Relaxed structures: I4/mmm MoSi2(110) on Im-3m W(111)

1 cell of MoSi2(110) on 1 of W(111), with [1-1-1] along [10-1]; the film is strained by −1.0% and −1.2% in the plane and +0.4% along its normal. The learned potential PET-MAD placed the film on the substrate, for up to three pairs of terminations. DFT then relaxed up to 6 Å on each side of the interface, with the rest of the substrate held and the rest of the film rigid, and the same atoms of each slab alone.

The interface (6 Mo, 12 Si and 13 W atoms), relaxed in r2SCAN+rVV10:
31
Lattice="4.4673 0 0 -2.2336 3.8688 0 0 0 38.4" pbc="T T F"
W -2.229 3.865 7.199
W 2.24 1.286 7.929
W 0.004 2.573 8.717
W -2.23 3.867 9.687
W 2.237 1.288 10.602
W 0.002 2.579 11.512
W 0 0 12.435
W 2.231 1.29 13.353
W 0.001 2.578 14.255
W 2.23 3.867 15.186
W 2.235 1.285 16.051
W -0.008 2.574 17.041
W 2.234 3.862 17.84
Si 2.23 1.278 18.681
Mo 0.049 2.594 19.806
Si 0.011 0.023 20.225
Si 3.335 1.908 22.089
Si 1.071 3.179 22.163
Mo 1.108 0.622 22.256
Si 2.233 3.853 24.411
Si 2.233 1.273 24.469
Mo -0.01 2.557 24.462
Mo 1.113 0.627 26.715
Si -1.107 1.921 26.715
Si 1.101 3.204 26.715
Mo -0.002 2.561 28.949
Si 2.225 1.268 28.987
Si 2.239 3.854 28.99
Mo 1.116 0.625 31.142
Si -1.102 1.925 31.229
Si 1.098 3.196 31.23

The strained slab of I4/mmm MoSi2(110) alone (6 Mo and 12 Si atoms), relaxed in r2SCAN+rVV10:
18
Lattice="4.4673 0 0 -2.2336 3.8688 0 0 0 25.6" pbc="T T F"
Si 4.458 0.012 7.128
Si 2.159 1.275 7.128
Mo -0.042 2.578 7.21
Mo 1.074 0.644 9.413
Si 3.322 1.941 9.371
Si 1.06 3.215 9.371
Si 4.428 0.002 11.66
Si 2.186 1.285 11.661
Mo -0.043 2.578 11.663
Mo 1.072 0.644 13.924
Si 3.319 1.937 13.925
Si 1.06 3.22 13.925
Si 4.431 0.001 16.2
Si 2.184 1.284 16.197
Mo -0.043 2.577 16.159
Mo 1.075 0.641 18.352
Si 3.324 1.941 18.438
Si 1.057 3.213 18.439
